Relaxed structures from a DFT study of interstitial H near the interface of amorphous HfO2 on amorphous InGa3Zn2O8

They can include metastable forms and reference structures, such as a clean host or a free molecule. Learned potentials proposed many of the starting structures, and made any amorphous part.

A periodic cell (Ga60HHf80In20O320Zn40, charge -1), relaxed in HSE06:
521
Lattice="11 11 0 -11 11 0 0 0 25.96" pbc="T T T"
O -4.816 8.517 0.087
Ga 0.838 4.859 0.161
O 0.634 12.325 0.321
O 0.547 1.356 0.375
Ga -9.273 9.404 0.541
Ga 1.838 9.38 0.548
O -6.937 11.013 0.597
O 4.457 5.771 0.695
O 4.306 10.938 0.665
Ga 0.902 15.452 0.763
O 4.494 16.749 0.767
O -0.715 5.883 0.902
O 0.425 8.195 0.863
O 3.434 8.42 0.891
O -7.662 8.467 0.903
In -1.436 13.336 0.91
O 0.36 19.183 0.862
Zn -6.327 12.851 0.956
Zn 4.682 12.871 1.022
O -0.72 16.803 0.983
In -1.305 2.483 1.115
O 7.728 9.95 1.262
O -3.097 9.867 1.369
O 1.78 5.515 1.656
O -3.828 5.942 1.729
Zn 7.079 7.941 1.747
Zn 7.272 11.835 1.693
O 1.823 16.71 1.721
O -3.782 16.857 1.667
Zn -3.913 8.022 1.826
In 9.772 9.805 1.813
In -1.038 9.771 1.854
O -10.034 10.416 1.939
Zn -3.664 11.675 1.86
O 1.211 10.361 1.987
O -5.141 13.868 2.025
Zn 5.691 15.631 2.037
Zn -5.393 15.739 2.042
Ga 4.516 9.7 2.069
Ga -6.661 9.753 2.051
Ga -9.668 12.313 2.124
Ga 1.176 12.308 2.159
O 3.078 12.863 2.248
O -7.949 13.031 2.184
O 6.11 13.647 2.172
Ga 0.423 6.777 2.259
O 0.677 14.269 2.298
Ga 0.479 17.884 2.26
O 0.501 3.029 2.392
In 3.386 6.783 2.436
O -1.883 7.733 2.435
O -0.915 11.938 2.418
O -1.993 18.783 2.38
O -2.202 3.785 2.522
O 9.272 11.882 2.477
O -2.188 14.68 2.539
Ga -2.08 16.694 2.519
In 3.42 17.728 2.55
Ga -2.147 5.673 2.619
Zn 2.622 3.846 2.703
O 5.235 8.011 2.827
O -5.409 10.966 2.787
O -5.868 8.05 2.855
O 5.788 11.006 2.958
O 1.658 7.813 3.16
O 1.649 18.943 3.179
H -1.664 14.396 3.307
O 4.152 4.991 3.373
Zn -3.879 13.537 3.437
Zn 3.158 14.331 3.438
O -7.759 10.182 3.485
O 4.35 15.9 3.51
O -0.43 5.749 3.552
O 3.424 9.958 3.566
Zn 7.46 13.939 3.589
O -0.373 16.825 3.557
Zn 4.01 11.78 3.726
Zn -6.986 11.996 3.677
Ga 1.526 9.619 3.772
Ga -9.571 9.714 3.752
Ga 0.161 4.06 3.9
Ga 0.464 15.239 3.908
O -0.611 9.656 3.998
O -0.769 20.679 3.986
O -9.901 11.786 4.09
Ga -4.107 10.882 4.218
O 1.241 11.79 4.158
O -2.779 17.055 4.276
O -2.826 6.134 4.378
In -1.975 8.071 4.539
O -3.91 9.02 4.544
Ga 6.723 10.628 4.471
In 10.029 11.822 4.5
In -1.998 18.993 4.516
O 1.882 4.258 4.583
In -0.859 11.815 4.587
Ga 5.386 7.829 4.695
Ga -5.497 8.014 4.667
O 7.037 8.867 4.711
O 2.066 15.31 4.757
O 3.468 6.913 4.917
O -0.618 14.083 4.928
O 3.365 17.944 4.861
O -0.784 2.977 5.046
O 7.986 11.932 4.976
O -4.399 14.546 4.968
O 3.716 13.049 5.12
O 6.634 14.602 5.141
Ga 3.452 5.051 5.164
O -7.351 13.009 5.235
Ga 3.644 16.211 5.296
O -2.73 11.559 5.372
Ga -3.756 16.137 5.48
Ga -3.824 5.257 5.587
O 1.619 9.304 5.637
O 1.56 20.374 5.621
O 5.923 6.396 5.681
O -5.179 6.506 5.683
O -5.246 11.326 5.668
O 5.803 11.241 5.955
In -9.129 12.328 5.991
In 1.967 12.286 6.065
Zn -5.856 13.847 6.086
Ga 2.711 19.09 6.093
Ga 2.757 8.021 6.168
Zn 5.1 13.891 6.161
O -6.455 8.729 6.265
O 4.583 8.649 6.384
O -1.29 7.977 6.496
O -1.317 18.971 6.468
O -0.221 0.383 6.584
O -0.038 11.419 6.69
Ga -0.415 14.512 6.729
Zn -0.033 20.384 6.71
Ga -0.573 3.434 6.803
O 4.119 4.491 6.807
Zn 0.022 9.387 6.759
Ga 7.401 12.062 6.772
Ga -6.314 10.462 6.872
Ga -3.773 11.671 6.918
O 4.204 15.537 6.906
Ga 4.765 10.324 7.135
O -2.997 16.165 7.2
O -0.36 16.28 7.154
O 1.043 2.701 7.323
O -3.087 5.23 7.303
O -0.471 5.186 7.27
O 1.233 13.823 7.25
Zn 5.696 7.175 7.386
Zn -5.353 7.335 7.395
O 3.089 11.047 7.406
O -7.972 11.073 7.354
O -4.586 13.25 7.509
O -1.919 2.379 7.602
Ga -1.854 6.625 7.614
O 6.314 13.302 7.582
Ga -1.829 17.594 7.57
O 2.059 7.392 7.734
O -1.613 13.537 7.739
O 2.109 18.455 7.706
O 8.306 10.769 7.795
O -2.526 10.787 8.022
O 7.414 7.614 8.239
O -3.59 7.663 8.236
O -4.989 10.51 8.159
Ga 9.883 11.714 8.197
Zn 0.919 5.884 8.303
Ga -1.018 11.831 8.251
Zn 0.979 16.932 8.266
O 5.823 10.392 8.606
In -3.239 14.569 8.611
In -3.329 3.622 8.684
Ga 4.265 4.66 8.716
O 0.491 9.751 8.708
O 0.467 20.797 8.665
Ga 4.238 15.672 8.825
O 4.565 6.624 8.878
O -6.41 6.694 8.888
Ga -3.455 9.407 8.88
Ga 7.474 9.387 8.851
Ga 2.242 10.346 8.907
Ga -8.752 10.364 8.871
Zn 1.793 2.684 9.018
Zn 1.793 13.678 9.015
Zn -5.517 12.608 9.127
O -0.79 6.885 9.229
Zn 5.481 12.516 9.193
O -7.202 13.887 9.15
O 3.801 13.869 9.175
O -0.767 17.883 9.198
Ga 2.9 18.421 9.435
Ga 2.874 7.368 9.454
O -7.465 9.216 9.548
O -4.923 15.615 9.489
O 2.369 5.451 9.605
O 3.495 9.163 9.565
O 6.021 15.644 9.617
O 2.423 16.478 9.589
Ga -0.218 8.674 10.046
O -9.028 11.791 9.957
O 1.974 11.797 9.961
O 9.9 11.996 10.032
Ga -0.238 19.686 9.994
O 8.976 9.3 10.112
O -1.042 12.036 10.126
O -3.802 13.054 10.072
O 7.176 13.067 10.101
In 6.362 6.617 10.161
In -4.659 6.672 10.161
O -1.989 9.271 10.204
O -4.568 8.937 10.412
O -2.137 4.167 10.454
O 6.446 8.816 10.479
O -2.111 15.157 10.455
O 1.382 7.804 10.635
O -6.172 11.668 10.642
O 1.4 18.853 10.589
Ga -1.452 5.874 10.692
Ga 4.886 9.862 10.684
Ga -1.419 16.864 10.667
O 1.118 3.15 10.754
Ga -6.157 9.871 10.765
O 4.838 11.68 10.78
O 1.161 14.16 10.76
Ga -2.682 11.94 11.015
Ga 8.306 11.946 11.014
Zn -10.507 11.449 11.106
O -2.873 6.861 11.176
Zn 0.544 11.444 11.173
In -7.656 12.984 11.184
In 3.347 13.011 11.196
O -2.829 17.848 11.164
Ga 1.846 4.803 11.398
Ga 1.875 15.819 11.407
Zn -3.73 14.486 11.536
Zn 7.254 14.493 11.578
O 3.531 3.997 11.702
O -0.026 5.327 11.7
Ga -3.04 8.819 11.695
Ga 7.976 8.796 11.666
O 3.574 15.045 11.678
O 0.01 16.339 11.675
O 5.122 6.648 11.839
O 0.115 20.602 11.832
O -5.871 6.704 11.863
O 0.169 9.611 11.884
In -0.706 3.145 12.039
In -0.701 14.127 11.992
O -3.326 10.693 12.203
O 7.714 10.68 12.197
O 4.523 9.348 12.389
Ga 4.734 5.045 12.511
Ga 1.172 8.029 12.516
O -6.442 9.378 12.457
O -2.628 13.098 12.505
O 8.375 13.101 12.504
Ga 4.763 16.084 12.523
Ga 1.157 19.045 12.483
O 0.019 1.286 12.802
O 2.123 6.304 12.836
O 2.132 17.345 12.814
O -8.136 11.952 12.911
O 2.859 11.974 12.926
O 0.045 12.316 12.857
O -4.78 15.082 12.951
O 6.231 15.114 12.999
Zn -5.271 8.033 13.235
Zn 5.709 8.032 13.178
O 1.276 3.711 13.34
O 1.344 14.764 13.325
O -0.386 7.407 13.415
O -3.376 8.249 13.374
O 7.613 8.238 13.352
Zn 10.407 10.418 13.45
O -0.39 18.42 13.391
Zn -0.574 10.422 13.476
Zn 3.477 10.228 13.631
Zn -7.553 10.222 13.67
O -1.291 4.197 13.815
O -1.245 15.178 13.784
Hf 0.265 16.531 13.85
Hf 0.257 5.514 13.874
Hf 1.593 1.935 14.094
O 2.141 8.605 14.072
Hf -3.564 11.8 14.088
Hf 7.433 11.797 14.088
Hf 1.63 13.002 14.093
O 2.118 19.629 14.054
O 4.309 5.235 14.355
O 4.304 16.262 14.361
Zn -2.045 7.485 14.548
Zn -2.066 18.471 14.523
Hf 3.192 6.909 14.72
O -2.058 10.68 14.719
O 8.948 10.681 14.715
O -5.248 13.007 14.707
O 5.756 13.018 14.724
Hf 3.179 17.933 14.711
O -6.076 7.935 14.986
O 4.936 7.926 14.96
O -10.451 10.786 15.045
Hf -5.265 14.998 15.028
O 0.509 10.719 15.094
Hf 5.701 15.004 15.066
O -4.862 10.605 15.283
O 6.138 10.609 15.271
O -2.487 13.126 15.33
O 8.493 13.124 15.331
O 1.659 5.673 15.372
O 1.662 16.688 15.354
O 3.301 10.598 15.523
O -7.947 13.449 15.487
O 3.099 13.489 15.501
O -3.701 5.035 15.608
O -0.931 5.942 15.615
O -7.704 10.587 15.553
O -3.679 16.048 15.555
O -0.925 16.948 15.583
O 0.434 2.18 15.748
Hf -1.886 4.088 15.808
O 0.488 13.126 15.766
Hf -1.871 15.094 15.773
Hf -1.031 11.828 16.108
Hf 9.963 11.845 16.097
Hf -6.383 11.981 16.117
Hf 4.623 11.977 16.123
O -3.038 18.897 16.145
O -3.04 7.9 16.156
Hf -9.441 9.446 16.167
Hf 1.592 9.432 16.161
Hf 6.169 8.846 16.43
Hf -4.838 8.852 16.452
O 2.725 7.662 16.606
O 2.705 18.677 16.6
O -0.002 8.096 16.723
O -0.007 19.091 16.707
O -5.583 14.918 17.012
O -0.046 15.092 17.015
Hf 1.83 2.975 17.145
O -0.06 4.099 17.053
Hf 0.662 6.182 17.082
O 5.399 14.935 17.061
Hf 0.673 17.182 17.071
Hf 1.847 13.975 17.159
O 5.487 7.166 17.541
O -0.931 10.37 17.517
O 10.114 10.37 17.481
O -5.521 7.162 17.566
O -5.053 12.186 17.62
O 5.952 12.19 17.628
O -2.568 4.263 17.725
O -2.559 15.255 17.677
Hf -1.87 19.48 17.745
Hf -4.173 5.588 17.836
Hf -1.876 8.479 17.755
Hf -4.157 16.598 17.794
O -1.474 1.823 17.869
O -6.074 9.688 17.93
O -3.532 9.662 17.93
O 4.946 9.689 17.919
O 7.486 9.677 17.91
O -8.866 10.075 17.899
O 2.155 10.089 17.895
O -1.464 12.814 17.884
O -7.505 12.86 17.875
O 3.497 12.853 17.889
O 2.158 4.817 18.003
O 2.162 15.819 18.007
Hf -7.326 8.056 18.448
Hf 3.684 8.066 18.44
O 1.051 1.749 18.535
O 1.054 12.784 18.571
O -2.779 6.828 18.694
O -2.767 17.822 18.659
Hf -5.726 13.823 18.8
Hf 5.268 13.807 18.831
Hf -0.956 3.638 18.908
O -0.265 5.752 18.913
Hf -0.946 14.625 18.876
O -0.26 16.739 18.885
O 1.649 7.505 18.987
O 1.648 18.492 18.985
Hf -4.616 10.918 19.231
Hf 6.404 10.915 19.232
Hf 10.067 11.406 19.237
Hf -0.952 11.402 19.268
Hf -8.342 11.483 19.308
Hf 2.663 11.49 19.327
O -4.946 15.752 19.398
O 6.1 15.71 19.463
O -0.883 19.413 19.544
O -0.879 8.417 19.553
O 3.82 6.433 19.654
O 3.824 17.422 19.683
O -4.102 13.084 19.809
O 6.906 13.064 19.819
Hf 1.755 5.607 19.912
Hf 1.76 16.613 19.926
O -6.391 11.924 19.977
O 4.616 11.918 19.984
O -7.753 9.401 20.083
O 3.264 9.408 20.083
O -2.665 10.798 20.123
O 8.369 10.777 20.116
O -10.244 10.764 20.171
O 0.763 10.765 20.168
O -2.175 15.49 20.208
O 0.718 3.879 20.31
O -2.143 4.513 20.295
O 0.703 14.894 20.317
O -1.126 2.06 20.433
O -6.838 14.429 20.407
Hf -1.557 17.461 20.43
Hf -1.569 6.504 20.461
Hf 0.955 8.753 20.503
O -1.149 13.067 20.467
O 4.192 14.429 20.468
Hf 0.945 19.747 20.52
O -4.89 9.742 20.937
O 6.145 9.735 20.946
O -8.66 12.587 21.107
O 2.345 12.605 21.133
Hf 4.708 5.307 21.161
Hf 4.696 16.318 21.23
O 0.389 6.784 21.266
O -2.971 7.694 21.338
Hf -3.397 14.255 21.293
Hf 7.54 14.291 21.285
O 0.385 17.763 21.257
O -2.951 18.654 21.301
Hf 0.541 2.264 21.527
Hf 0.54 13.292 21.534
O 2.635 5.586 21.724
Hf -2.944 9.641 21.824
Hf 8.122 9.598 21.803
O 2.63 16.564 21.75
Hf -6.675 9.032 21.872
Hf 4.367 9.038 21.863
O -0.776 9.472 21.927
O -4.405 4.926 22.021
O -5.74 7.182 22.028
O 5.278 7.161 22.004
Hf -6.82 12.996 21.978
Hf 4.178 13.014 22.035
O -4.413 15.873 21.963
O -0.719 20.408 21.956
O 2.28 8.427 22.12
O 2.258 19.403 22.12
O -1.939 16.631 22.412
O -1.903 5.745 22.508
O -6.813 10.952 22.497
O 4.212 10.958 22.517
O -4.808 13.117 22.487
O 6.183 13.17 22.52
O -2.345 2.822 22.909
O -6.807 14.96 22.86
Hf -3.769 17.629 22.914
Hf -3.801 6.704 22.976
O -2.371 13.831 22.971
O 4.195 14.983 22.957
O 0.444 3.459 23.114
Hf 1.622 6.764 23.059
O 0.428 14.457 23.139
Hf 1.595 17.725 23.101
O 0.372 0.932 23.219
O 0.428 11.933 23.227
O 7.218 8.646 23.48
O -3.86 8.742 23.497
O 8.654 10.735 23.462
O -2.375 10.798 23.478
Hf -0.358 10.158 23.715
Hf -1.357 4.352 23.831
Hf -0.327 21.112 23.76
Hf -1.351 15.397 23.921
O 0.363 8.224 23.953
O -6.803 8.913 24.021
O 4.288 8.919 24
O -7.896 12.711 23.974
O 3.166 12.71 24.016
O 0.42 19.213 24.039
O 0.186 16.793 24.33
O 3.108 6.351 24.361
Hf -3.961 13.133 24.38
Hf 7.046 13.242 24.426
O 3.083 17.351 24.429
O 0.293 5.797 24.471
O 5.805 5.913 24.465
O -5.225 6.021 24.516
Hf -7.15 10.858 24.53
Hf 3.934 10.852 24.553
Hf 1.215 2.166 24.662
Hf 4.107 4.456 24.742
O -4.981 11.278 24.692
O 6.08 11.316 24.678
Hf 1.275 13.208 24.656
O -2.496 17.417 24.701
O -2.574 6.731 24.763
O -9.19 10.335 24.926
O 1.96 10.282 24.945
Hf 4.085 15.504 24.853
O -3.019 4.008 24.991
Hf 7.492 9.916 25.102
Hf -3.503 9.952 25.171
O -2.89 14.746 25.234
Hf 4.639 7.424 25.328
O -5.607 13.978 25.268
O 2.292 3.816 25.444
Hf -0.804 7.379 25.359
Hf -6.414 7.482 25.398
O -1.405 9.425 25.416
O 5.378 14.006 25.439
Hf -0.779 18.254 25.366
O -1.46 20.329 25.412
O -0.372 3.519 25.518
O -0.31 14.508 25.584
O 2.326 14.779 25.599
Zn -3.764 5.557 25.826
Zn -3.792 16.356 25.788
O -2.91 12.131 25.941
O 8.17 12.387 25.914
O 6.272 8.377 25.951
